Relaxed structures from a DFT study of the reaction O-SiH3* + N2H4 → O-SiH2(NHNH2)* + H2 (co-reactant's ligand exchange; following O-H* + SiH3(NiPr2) → O-SiH3* + HNiPr2; the grafted Si is bonded to one O of the surface) on α-cristobalite SiO2(101) with 4.9 single silanols per nm²

They can include metastable forms and reference structures, such as a clean host or a free molecule. Learned potentials proposed many of the starting structures, and made any amorphous part.

A slab (H20N2O64Si33), relaxed in r2SCAN+rVV10 with the first 40 atoms held:
119
Lattice="12.8567 0 0 -2.0524 12.6918 0 0 0 25" pbc="T T F"
H 7.08 2.814 6
H 3.353 5.987 6
H -0.375 9.16 6
H 8.755 12.333 6
H 1.73 0.184 6.474
H 10.859 3.357 6.474
H 7.132 6.53 6.474
H 3.405 9.703 6.474
O 5.86 1.102 7.332
O 2.133 4.275 7.332
O 11.262 7.448 7.332
O 7.535 10.621 7.332
Si 6.589 2.542 7.355
Si 2.862 5.715 7.355
Si -0.866 8.888 7.355
Si 8.264 12.061 7.355
Si 2.254 0.294 7.843
O 9.266 0.518 7.774
Si 11.383 3.467 7.843
O 5.539 3.691 7.774
Si 7.656 6.64 7.843
O 1.812 6.864 7.774
Si 3.929 9.813 7.843
O 10.942 10.037 7.774
O 0 2.816 7.898
O 9.129 5.989 7.898
O 5.402 9.162 7.898
O 1.675 12.335 7.898
Si 5.232 0.017 8.345
O 2.383 1.84 8.29
Si 1.505 3.19 8.345
O 11.512 5.013 8.29
Si 10.634 6.363 8.345
O 7.785 8.186 8.29
Si 6.907 9.536 8.345
O 4.058 11.358 8.29
O 7.806 2.577 8.414
O 4.078 5.75 8.414
O 0.351 8.923 8.414
O 9.48 12.096 8.414
Si 9.11 1.721 8.849
Si 10.774 11.238 8.847
O 10.408 2.679 8.862
Si 5.378 4.892 8.853
O 6.679 5.849 8.863
Si 1.649 8.064 8.853
O 2.952 9.02 8.865
O -0.773 12.186 8.867
O 5.251 0.631 9.841
O 1.542 3.834 9.821
O 10.678 7.016 9.817
O 6.904 10.167 9.833
O 8.956 1.146 10.348
O 5.2 4.305 10.348
O 1.448 7.488 10.349
O 10.514 10.661 10.331
O 0.165 2.111 11.235
O 9.22 5.338 11.198
Si 4.62 0.394 11.307
Si 0.902 3.553 11.269
Si 10.01 6.75 11.253
O 5.492 8.528 11.316
Si 6.285 9.939 11.306
O 1.788 11.663 11.301
O -0.15 4.729 11.617
O 8.991 7.946 11.604
O 3.605 1.599 11.657
O 5.294 11.155 11.687
Si 11.066 10.818 11.84
Si 9.466 1.376 11.869
Si 5.699 4.518 11.875
Si 1.943 7.658 11.882
O -0.323 10.153 11.927
O 10.931 0.751 12.122
O 7.176 3.906 12.108
O 3.417 7.042 12.081
O 9.586 2.945 12.231
O 5.811 6.084 12.241
Si 8.718 4.3 12.342
O 2.046 9.217 12.302
Si 1.179 10.575 12.329
O -1.622 12.369 12.258
O 5.789 0.414 12.426
Si 12.488 1.078 12.372
O 2.065 3.597 12.389
O 11.17 6.741 12.382
Si 4.948 7.442 12.396
O 7.48 9.948 12.395
Si -0.375 5.869 12.745
O 8.409 0.633 12.828
Si 3.384 2.746 12.789
O 4.67 3.73 12.842
O 0.903 6.855 12.83
Si 8.777 9.061 12.761
O 10.065 10.04 12.843
Si 5.101 12.311 12.807
O -0.124 1.748 13.838
O 8.934 4.996 13.804
O 1.221 11.23 13.801
O 5.051 8.036 13.9
H 9.841 4.963 14.14
H 0.789 1.719 14.162
O 3.035 2.103 14.23
O -0.735 5.166 14.172
H 5.924 8.286 14.222
O 8.459 8.334 14.18
H -0.344 4.302 14.344
H 8.696 7.403 14.257
O 4.991 11.742 14.316
H 3.714 1.573 14.72
H 4.123 11.476 14.661
H 5.834 0.85 15.395
Si 1.186 11.282 15.419
N 4.898 0.698 15.764
H 0.019 12.104 15.803
H 1.168 9.933 16.026
N 2.664 11.984 15.966
H 4.823 1.191 16.649
H 3.167 11.607 16.76

A slab (H20N2O64Si33), relaxed in r2SCAN+rVV10 with the first 40 atoms held:
119
Lattice="12.8567 0 0 -2.0524 12.6918 0 0 0 25" pbc="T T F"
H 7.08 2.814 6
H 3.353 5.987 6
H -0.375 9.16 6
H 8.755 12.333 6
H 1.73 0.184 6.474
H 10.859 3.357 6.474
H 7.132 6.53 6.474
H 3.405 9.703 6.474
O 5.86 1.102 7.332
O 2.133 4.275 7.332
O 11.262 7.448 7.332
O 7.535 10.621 7.332
Si 6.589 2.542 7.355
Si 2.862 5.715 7.355
Si -0.866 8.888 7.355
Si 8.264 12.061 7.355
Si 2.254 0.294 7.843
O 9.266 0.518 7.774
Si 11.383 3.467 7.843
O 5.539 3.691 7.774
Si 7.656 6.64 7.843
O 1.812 6.864 7.774
Si 3.929 9.813 7.843
O 10.942 10.037 7.774
O 0 2.816 7.898
O 9.129 5.989 7.898
O 5.402 9.162 7.898
O 1.675 12.335 7.898
Si 5.232 0.017 8.345
O 2.383 1.84 8.29
Si 1.505 3.19 8.345
O 11.512 5.013 8.29
Si 10.634 6.363 8.345
O 7.785 8.186 8.29
Si 6.907 9.536 8.345
O 4.058 11.358 8.29
O 7.806 2.577 8.414
O 4.078 5.75 8.414
O 0.351 8.923 8.414
O 9.48 12.096 8.414
Si 10.774 11.238 8.848
Si 9.109 1.72 8.852
O 10.408 2.678 8.864
Si 5.378 4.893 8.855
O 6.68 5.848 8.863
Si 1.65 8.064 8.853
O 2.952 9.021 8.864
O -0.773 12.186 8.867
O 5.231 0.626 9.845
O 1.53 3.839 9.817
O 10.671 7.011 9.819
O 6.931 10.183 9.822
O 1.462 7.482 10.349
O 10.521 10.664 10.335
O 8.948 1.148 10.355
O 5.199 4.329 10.359
O 0.15 2.127 11.245
O 9.222 5.33 11.213
O 5.478 8.514 11.225
Si 4.605 0.414 11.318
Si 0.885 3.572 11.266
Si 10.002 6.749 11.257
Si 6.272 9.925 11.265
O 1.754 11.696 11.348
O -0.169 4.75 11.606
O 8.974 7.944 11.596
O 5.259 11.129 11.624
O 3.613 1.634 11.676
Si 9.442 1.364 11.884
Si 5.686 4.542 11.892
Si 1.938 7.675 11.885
Si 11.049 10.828 11.853
O -0.342 10.166 11.973
O 10.915 0.76 12.138
O 7.159 3.929 12.128
O 3.418 7.081 12.12
O 9.544 2.93 12.261
O 5.809 6.11 12.267
O 2.04 9.238 12.281
O -1.644 12.381 12.266
O 5.798 0.427 12.416
Si 12.473 1.094 12.385
O 2.054 3.639 12.375
Si 8.706 4.304 12.363
O 11.16 6.76 12.387
Si 4.958 7.478 12.366
O 7.435 9.933 12.388
Si 1.163 10.588 12.37
Si -0.384 5.885 12.744
Si 8.747 9.06 12.749
O 8.389 0.584 12.829
Si 3.363 2.783 12.802
O 0.896 6.87 12.827
O 10.025 10.05 12.837
Si 5.079 12.267 12.762
O 4.646 3.773 12.857
O -0.139 1.766 13.847
O 8.933 5.006 13.819
O 5.159 8.185 13.824
O 1.23 11.172 13.86
H 0.777 1.764 14.166
O 2.982 2.156 14.235
H 9.839 4.962 14.158
O -0.743 5.181 14.169
H 6.062 8.167 14.17
O 8.399 8.329 14.161
O 4.87 11.586 14.226
H 8.722 7.428 14.281
H 4.886 10.623 14.267
H -0.337 4.329 14.36
H 3.57 1.476 14.684
H 5.291 0.086 15.142
Si 1.18 11.623 15.416
N 4.371 0.246 15.547
H -0.153 12.151 15.766
H 1.546 10.479 16.284
N 4.411 0.649 16.933
H 4.564 1.65 16.971
H 5.188 0.196 17.402
